Relaxed structures: P4mm BaTiO3(100) on Pnma AlO2H(100)

3 cells of BaTiO3(100) on 4 of AlO2H(100), with [011] along [010]; the film is strained by +2.8% and −0.2% in the plane and −0.3% along its normal. The learned potential PET-MAD placed the film on the substrate, for up to three pairs of terminations. DFT then relaxed up to 6 Å on each side of the interface, with the rest of the substrate held and the rest of the film rigid, and the same atoms of each slab alone.

The interface (32 Al, 15 Ba, 32 H, 109 O and 15 Ti atoms), relaxed in r2SCAN+rVV10:
203
Lattice="-5.6681 0 0 -2.834 -8.719 0 0 0 51.2" pbc="T T F"
O -7.793 -8.157 6.722
O -4.958 -8.157 6.722
H -7.792 -7.19 6.688
H -4.958 -7.19 6.688
O -4.958 -3.798 6.722
O -2.124 -3.798 6.722
H -4.958 -2.831 6.688
H -2.124 -2.831 6.688
Al -6.376 -4.547 7.727
Al -3.542 -4.547 7.727
Al -3.542 -0.187 7.727
Al -0.708 -0.187 7.727
O -4.959 -5.68 8.136
O -2.125 -5.68 8.136
O -4.959 -1.32 8.136
O -2.125 -1.32 8.136
O -6.376 -7.822 9.168
O -3.542 -7.822 9.168
O -6.376 -3.462 9.168
O -3.542 -3.462 9.168
Al -7.793 -6.742 9.638
Al -4.959 -6.742 9.638
Al -4.959 -2.383 9.638
Al -2.125 -2.383 9.638
H -6.378 -4.732 10.172
H -3.544 -4.732 10.172
H -3.544 -0.372 10.172
H -0.71 -0.372 10.172
O -6.376 -5.677 10.492
O -3.542 -5.677 10.492
O -3.542 -1.318 10.492
O -0.708 -1.318 10.492
O -7.794 -7.406 11.511
O -4.96 -7.406 11.511
O -4.96 -3.047 11.511
O -2.125 -3.047 11.511
H -7.794 -8.351 11.853
H -4.96 -8.351 11.853
H -4.96 -3.992 11.853
H -2.126 -3.992 11.853
Al -6.377 -6.335 12.348
Al -3.542 -6.335 12.348
Al -3.542 -1.976 12.348
Al -0.709 -1.976 12.348
O -4.96 -5.262 12.862
O -2.125 -5.262 12.862
O -4.96 -0.902 12.862
O -2.125 -0.902 12.862
O -6.377 -7.441 13.839
O -3.542 -7.441 13.839
O -6.377 -3.082 13.839
O -3.542 -3.082 13.839
Al -7.794 -8.515 14.353
Al -4.96 -8.515 14.353
Al -4.96 -4.155 14.353
Al -2.126 -4.155 14.353
H -6.377 -6.172 14.848
H -3.542 -6.172 14.848
H -3.542 -1.812 14.848
H -0.709 -1.812 14.848
O -6.377 -5.227 15.189
O -3.542 -5.227 15.189
O -3.542 -0.867 15.189
O -0.709 -0.867 15.189
O -7.794 -7.852 16.2
O -4.96 -7.852 16.2
O -4.96 -3.492 16.2
O -2.126 -3.492 16.2
H -7.794 -6.907 16.541
H -4.96 -6.907 16.541
H -4.96 -2.547 16.541
H -2.126 -2.547 16.541
Al -6.377 -4.564 17.036
Al -3.542 -4.564 17.036
Al -3.542 -0.204 17.036
Al -0.709 -0.204 17.036
O -4.96 -5.637 17.55
O -2.125 -5.637 17.55
O -4.96 -1.278 17.55
O -2.126 -1.278 17.55
O -6.377 -7.817 18.528
O -3.542 -7.817 18.528
O -6.377 -3.457 18.528
O -3.542 -3.457 18.528
Al -7.794 -6.743 19.041
Al -4.96 -6.743 19.041
Al -4.96 -2.384 19.041
Al -2.126 -2.384 19.041
H -6.377 -4.727 19.536
H -3.542 -4.727 19.536
H -3.542 -0.367 19.536
H -0.709 -0.367 19.536
O -6.377 -5.672 19.878
O -3.542 -5.672 19.878
O -3.542 -1.313 19.878
O -0.709 -1.313 19.878
O -7.781 -7.406 20.901
O -4.976 -7.406 20.9
O -4.965 -3.057 20.88
O -2.12 -3.058 20.88
H -7.805 -8.353 21.207
H -4.952 -8.353 21.207
H -4.964 -4.002 21.193
H -2.121 -4.001 21.197
Al -3.541 -1.983 21.694
Al -6.378 -6.354 21.772
Al -3.545 -6.347 21.776
Al -0.709 -1.999 21.763
O -4.954 -0.927 22.225
O -2.131 -0.925 22.225
O -4.968 -5.279 22.256
O -2.121 -5.282 22.264
O -3.544 -7.485 23.178
O -6.379 -3.084 23.241
O -3.537 -3.039 23.176
O -6.377 -7.455 23.328
Al -7.805 -8.569 23.672
Al -4.95 -8.57 23.675
Al -2.137 -4.155 23.694
Al -4.945 -4.143 23.679
H -3.541 -1.759 24.187
H -6.337 -5.96 24.575
O -3.553 -4.845 24.637
O -3.541 -0.856 24.629
O -6.359 -4.986 24.693
O -0.709 -0.471 24.712
H -0.713 -1.218 25.325
H -3.641 -5.305 25.488
O -1.946 -3.224 26.636
O -4.804 -2.897 26.601
O -4.845 -6.094 26.757
O -2.106 -6.03 26.83
Ti -6.58 -4.67 26.801
Ti -3.74 -1.477 26.806
Ti -3.703 -7.52 26.993
O -4.959 -0.144 26.957
O -2.105 -0.144 26.963
Ba -3.63 -4.498 28.642
O -6.338 -4.565 28.723
O -3.535 -1.688 28.745
Ba -0.795 -1.734 28.688
Ba -6.455 -7.439 28.772
O -3.55 -7.415 28.817
O -2.101 -5.954 30.738
Ti -6.552 -4.56 30.742
O -2.095 -3.157 30.723
O -4.935 -3.07 30.733
Ti -3.728 -1.659 30.721
O -4.938 -0.256 30.724
O -2.101 -0.15 30.737
Ti -3.735 -7.462 30.777
O -4.94 -6.052 30.757
Ba -6.467 -7.47 32.699
O -3.538 -7.466 32.705
O -6.372 -4.56 32.705
Ba -3.633 -4.564 32.699
O -3.538 -1.653 32.705
Ba -0.799 -1.657 32.699
Ti -3.718 -7.48 34.676
O -4.933 -6.048 34.685
O -2.1 -5.962 34.686
Ti -6.552 -4.574 34.676
O -4.934 -3.056 34.686
O -2.099 -3.142 34.685
Ti -3.718 -1.667 34.676
O -4.933 -0.236 34.685
O -2.1 -0.15 34.686
Ba -6.467 -7.47 36.664
O -3.538 -7.466 36.67
O -6.372 -4.56 36.67
Ba -3.633 -4.564 36.664
O -3.538 -1.653 36.67
Ba -0.799 -1.657 36.664
Ti -3.718 -7.48 38.642
Ti -6.552 -4.574 38.642
Ti -3.718 -1.667 38.642
O -4.933 -6.048 38.65
O -2.1 -5.962 38.651
O -4.934 -3.056 38.651
O -2.099 -3.142 38.65
O -4.933 -0.236 38.65
O -2.1 -0.15 38.651
Ba -6.465 -7.47 40.593
O -3.531 -7.467 40.604
O -6.365 -4.56 40.604
Ba -3.631 -4.564 40.593
O -3.531 -1.654 40.604
Ba -0.797 -1.657 40.593
Ti -3.694 -7.47 42.63
O -4.961 -6.052 42.618
O -2.124 -5.98 42.617
Ti -6.528 -4.564 42.63
O -4.958 -3.074 42.617
O -2.126 -3.146 42.618
Ti -3.694 -1.657 42.63
O -4.96 -0.239 42.618
O -2.124 -0.167 42.617
Ba -6.473 -7.468 44.451
O -3.525 -7.47 44.511
O -6.359 -4.563 44.511
Ba -3.639 -4.562 44.451
O -3.525 -1.657 44.511
Ba -0.804 -1.655 44.451

The strained slab of P4mm BaTiO3(100) alone (15 Ba, 45 O and 15 Ti atoms), relaxed in r2SCAN+rVV10:
75
Lattice="-5.6681 0 0 -2.834 -8.719 0 0 0 32" pbc="T T F"
O -5.043 -5.911 7.141
O -2.119 -5.915 7.144
O -4.943 -3.005 7.143
O -2.2 -3.01 7.141
O -5.038 -0.1 7.143
O -2.114 -0.101 7.142
Ti -3.575 -7.654 7.254
Ti -6.416 -4.748 7.254
Ti -3.571 -1.842 7.254
Ba -6.411 -7.55 9.026
Ba -3.581 -4.644 9.026
Ba -0.74 -1.737 9.026
O -3.576 -7.45 9.116
O -6.411 -4.543 9.116
O -3.571 -1.637 9.115
Ti -3.584 -7.662 11.108
O -5.03 -5.979 11.087
O -2.13 -5.969 11.095
Ti -6.419 -4.755 11.108
O -4.962 -3.062 11.094
O -2.194 -3.073 11.088
Ti -3.582 -1.849 11.108
O -5.029 -0.167 11.087
O -2.129 -0.157 11.095
Ba -6.461 -7.506 13.057
O -3.532 -7.503 13.064
O -6.366 -4.596 13.064
Ba -3.627 -4.6 13.057
O -3.532 -1.69 13.064
Ba -0.793 -1.694 13.057
Ti -3.712 -7.516 15.035
O -4.927 -6.085 15.044
O -2.094 -5.999 15.045
Ti -6.546 -4.61 15.035
O -2.093 -3.179 15.044
O -4.928 -3.092 15.045
Ti -3.712 -1.704 15.035
O -4.927 -0.272 15.044
O -2.094 -0.186 15.045
Ba -6.461 -7.506 17.023
O -3.532 -7.503 17.029
O -6.366 -4.596 17.029
Ba -3.627 -4.6 17.023
O -3.532 -1.69 17.029
Ba -0.793 -1.694 17.023
Ti -3.712 -7.516 19
O -4.927 -6.085 19.009
O -2.094 -5.999 19.01
Ti -6.546 -4.61 19
O -2.093 -3.179 19.009
O -4.928 -3.092 19.01
Ti -3.712 -1.704 19
O -4.927 -0.272 19.009
O -2.094 -0.186 19.01
Ba -6.459 -7.506 20.951
O -3.525 -7.503 20.963
O -6.359 -4.597 20.963
Ba -3.625 -4.6 20.951
O -3.525 -1.69 20.963
Ba -0.791 -1.694 20.951
Ti -3.688 -7.506 22.988
O -4.955 -6.088 22.976
O -2.119 -6.016 22.975
Ti -6.522 -4.6 22.988
O -2.121 -3.182 22.976
O -4.953 -3.11 22.975
Ti -3.688 -1.694 22.988
O -4.955 -0.276 22.976
O -2.119 -0.204 22.975
Ba -6.467 -7.504 24.809
Ba -3.633 -4.598 24.809
Ba -0.799 -1.692 24.809
O -3.519 -7.506 24.869
O -6.354 -4.6 24.869
O -3.519 -1.694 24.869

The interface (32 Al, 15 Ba, 32 H, 109 O and 15 Ti atoms), relaxed in r2SCAN+rVV10:
203
Lattice="-5.6681 0 0 -2.834 -8.719 0 0 0 51.84" pbc="T T F"
O -7.793 -8.157 6.832
O -4.958 -8.157 6.832
H -7.792 -7.19 6.799
H -4.958 -7.19 6.799
O -4.958 -3.798 6.832
O -2.124 -3.798 6.832
H -4.958 -2.831 6.799
H -2.124 -2.831 6.799
Al -6.376 -4.547 7.838
Al -3.542 -4.547 7.838
Al -3.542 -0.187 7.838
Al -0.708 -0.187 7.838
O -4.959 -5.68 8.247
O -2.125 -5.68 8.247
O -4.959 -1.32 8.247
O -2.125 -1.32 8.247
O -6.376 -7.822 9.279
O -3.542 -7.822 9.279
O -6.376 -3.462 9.279
O -3.542 -3.462 9.279
Al -7.793 -6.742 9.749
Al -4.959 -6.742 9.749
Al -4.959 -2.383 9.749
Al -2.125 -2.383 9.749
H -6.378 -4.732 10.283
H -3.544 -4.732 10.283
H -3.544 -0.372 10.283
H -0.71 -0.372 10.283
O -6.376 -5.677 10.603
O -3.542 -5.677 10.603
O -3.542 -1.318 10.603
O -0.708 -1.318 10.603
O -7.794 -7.406 11.622
O -4.96 -7.406 11.622
O -4.96 -3.047 11.622
O -2.125 -3.047 11.622
H -7.794 -8.351 11.963
H -4.96 -8.351 11.963
H -4.96 -3.992 11.963
H -2.126 -3.992 11.963
Al -6.377 -6.335 12.458
Al -3.542 -6.335 12.458
Al -3.542 -1.976 12.458
Al -0.709 -1.976 12.458
O -4.96 -5.262 12.972
O -2.125 -5.262 12.972
O -4.96 -0.902 12.972
O -2.125 -0.902 12.972
O -6.377 -7.441 13.95
O -3.542 -7.441 13.95
O -6.377 -3.082 13.95
O -3.542 -3.082 13.95
Al -7.794 -8.515 14.463
Al -4.96 -8.515 14.463
Al -4.96 -4.155 14.463
Al -2.126 -4.155 14.463
H -6.377 -6.172 14.959
H -3.542 -6.172 14.959
H -3.542 -1.812 14.959
H -0.709 -1.812 14.959
O -6.377 -5.227 15.3
O -3.542 -5.227 15.3
O -3.542 -0.867 15.3
O -0.709 -0.867 15.3
O -7.794 -7.852 16.311
O -4.96 -7.852 16.311
O -4.96 -3.492 16.311
O -2.126 -3.492 16.311
H -7.794 -6.907 16.652
H -4.96 -6.907 16.652
H -4.96 -2.547 16.652
H -2.126 -2.547 16.652
Al -6.377 -4.564 17.147
Al -3.542 -4.564 17.147
Al -3.542 -0.204 17.147
Al -0.709 -0.204 17.147
O -4.96 -5.637 17.661
O -2.125 -5.637 17.661
O -4.96 -1.278 17.661
O -2.126 -1.278 17.661
O -6.377 -7.817 18.638
O -3.542 -7.817 18.638
O -6.377 -3.457 18.638
O -3.542 -3.457 18.638
Al -7.794 -6.743 19.152
Al -4.96 -6.743 19.152
Al -4.96 -2.384 19.152
Al -2.126 -2.384 19.152
H -6.377 -4.727 19.647
H -3.542 -4.727 19.647
H -3.542 -0.367 19.647
H -0.709 -0.367 19.647
O -6.377 -5.672 19.988
O -3.542 -5.672 19.988
O -3.542 -1.313 19.988
O -0.709 -1.313 19.988
O -7.776 -7.406 20.994
O -4.976 -7.406 20.994
O -4.969 -3.055 21
O -2.119 -3.055 21.002
H -7.808 -8.352 21.293
H -4.941 -8.35 21.301
H -4.957 -3.998 21.318
H -2.133 -3.997 21.328
Al -3.545 -6.339 21.845
Al -3.541 -1.984 21.826
Al -6.38 -6.338 21.872
Al -0.71 -2.024 21.904
O -4.966 -0.931 22.349
O -4.959 -5.28 22.358
O -2.136 -5.28 22.363
O -2.116 -0.927 22.359
O -3.539 -7.477 23.232
O -3.548 -3.037 23.3
O -6.374 -7.414 23.405
O -6.385 -3.103 23.4
Al -7.802 -8.53 23.751
Al -4.935 -8.524 23.769
Al -4.93 -4.205 23.814
Al -2.186 -4.209 23.832
H -3.539 -1.671 24.351
O -3.531 -0.733 24.694
H -6.358 -5.967 24.768
O -6.407 -4.997 24.825
O -3.582 -4.787 24.935
O -0.673 -0.26 24.982
H -0.498 -0.775 25.839
H -3.184 -4.143 26.319
Ba -3.121 -6.801 27.143
O -2.906 -3.787 27.223
O -5.814 -6.891 27.325
Ba -5.866 -3.939 27.317
O -5.823 -1.121 27.332
Ba -3.083 -1.005 27.344
O -4.35 -5.333 29.147
O -7.261 -8.264 29.219
O -4.401 -8.348 29.215
Ti -6.009 -6.854 29.151
O -7.232 -5.405 29.178
O -4.368 -2.542 29.248
Ti -5.993 -1.023 29.204
Ti -3.119 -3.924 29.299
O -1.568 -2.476 29.254
Ba -3.083 -6.871 31.201
O -5.813 -6.832 31.222
Ba -5.908 -3.955 31.224
O -2.992 -3.964 31.195
O -5.816 -1.04 31.226
Ba -3.08 -1.004 31.228
O -7.218 -8.251 33.184
O -4.383 -8.336 33.183
Ti -6.002 -6.862 33.175
O -7.217 -5.43 33.183
O -4.385 -5.344 33.184
Ti -3.168 -3.955 33.175
O -4.383 -2.524 33.183
O -1.55 -2.438 33.184
Ti -6.002 -1.049 33.175
Ba -3.083 -6.852 35.162
O -5.822 -6.848 35.169
Ba -5.917 -3.945 35.162
O -2.988 -3.941 35.169
O -5.822 -1.035 35.169
Ba -3.083 -1.039 35.162
O -7.218 -8.251 37.149
O -4.383 -8.336 37.148
Ti -6.002 -6.862 37.14
O -7.217 -5.43 37.148
O -4.385 -5.344 37.149
Ti -3.168 -3.955 37.14
O -4.383 -2.524 37.148
O -1.55 -2.438 37.149
Ti -6.002 -1.049 37.14
Ba -3.083 -6.852 39.127
O -5.822 -6.848 39.134
Ba -5.917 -3.945 39.127
O -2.988 -3.941 39.134
O -5.822 -1.035 39.134
Ba -3.083 -1.039 39.127
O -4.38 -8.353 41.096
O -7.211 -8.252 41.096
Ti -6.016 -6.853 41.076
O -7.214 -5.447 41.096
O -4.377 -5.346 41.096
Ti -3.182 -3.947 41.076
O -4.38 -2.541 41.096
O -1.543 -2.44 41.096
Ti -0.348 -1.041 41.076
O -5.812 -6.851 43.07
O -2.978 -3.944 43.07
O -5.812 -1.038 43.07
Ba -3.075 -6.85 43.161
Ba -5.909 -3.943 43.161
Ba -3.075 -1.037 43.161
Ti -6.001 -6.849 44.935
Ti -3.167 -3.942 44.935
Ti -6.001 -1.036 44.935
O -4.317 -8.368 45.052
O -7.151 -8.24 45.052
O -7.151 -5.461 45.052
O -4.317 -5.334 45.052
O -4.317 -2.555 45.052
O -1.483 -2.428 45.052

The strained slab of P4mm BaTiO3(100) alone (15 Ba, 45 O and 15 Ti atoms), relaxed in r2SCAN+rVV10:
75
Lattice="-5.6681 0 0 -2.834 -8.719 0 0 0 32" pbc="T T F"
O -5.83 -6.865 7.127
O -2.996 -3.957 7.127
O -5.83 -1.051 7.127
Ba -3.097 -6.861 7.19
Ba -5.932 -3.954 7.19
Ba -3.098 -1.047 7.19
O -7.256 -8.282 9.027
O -4.422 -8.35 9.027
Ti -5.987 -6.862 9.008
O -7.256 -5.444 9.027
O -4.423 -5.376 9.027
Ti -3.153 -3.956 9.008
O -4.422 -2.537 9.027
O -1.589 -2.469 9.027
Ti -5.987 -1.05 9.008
O -5.832 -6.861 11.032
O -2.998 -3.955 11.032
O -5.832 -1.049 11.032
Ba -3.091 -6.864 11.055
Ba -5.925 -3.958 11.055
Ba -3.091 -1.052 11.055
O -7.23 -8.263 13
O -4.394 -8.349 12.999
Ti -6.014 -6.874 12.991
O -7.229 -5.442 12.999
O -4.396 -5.356 13
Ti -3.18 -3.968 12.991
O -4.394 -2.536 12.999
O -1.562 -2.45 13
Ti -0.346 -1.061 12.991
O -5.834 -6.86 14.985
Ba -3.094 -6.864 14.978
Ba -5.929 -3.958 14.978
O -2.999 -3.954 14.985
Ba -3.094 -1.052 14.978
O -5.834 -1.048 14.985
O -7.23 -8.263 16.965
O -4.394 -8.349 16.964
Ti -6.014 -6.874 16.956
O -7.229 -5.442 16.964
O -4.396 -5.356 16.965
Ti -3.18 -3.968 16.956
O -4.394 -2.536 16.964
O -1.562 -2.45 16.965
Ti -0.346 -1.061 16.956
O -5.834 -6.86 18.95
Ba -3.094 -6.864 18.943
Ba -5.929 -3.958 18.943
O -2.999 -3.954 18.95
Ba -3.094 -1.052 18.943
O -5.834 -1.048 18.95
O -4.391 -8.366 20.912
O -7.222 -8.265 20.912
Ti -6.027 -6.866 20.892
O -7.225 -5.459 20.912
O -4.388 -5.358 20.912
Ti -3.193 -3.959 20.892
O -4.391 -2.553 20.912
O -1.554 -2.452 20.912
Ti -0.359 -1.053 20.892
O -5.823 -6.863 22.886
O -2.989 -3.957 22.886
O -5.823 -1.05 22.886
Ba -3.087 -6.862 22.977
Ba -5.921 -3.956 22.977
Ba -3.087 -1.05 22.977
Ti -6.012 -6.861 24.751
Ti -3.178 -3.955 24.751
Ti -0.344 -1.049 24.751
O -4.329 -8.38 24.868
O -7.162 -8.253 24.868
O -7.163 -5.474 24.868
O -4.328 -5.346 24.868
O -4.329 -2.567 24.868
O -1.494 -2.44 24.868
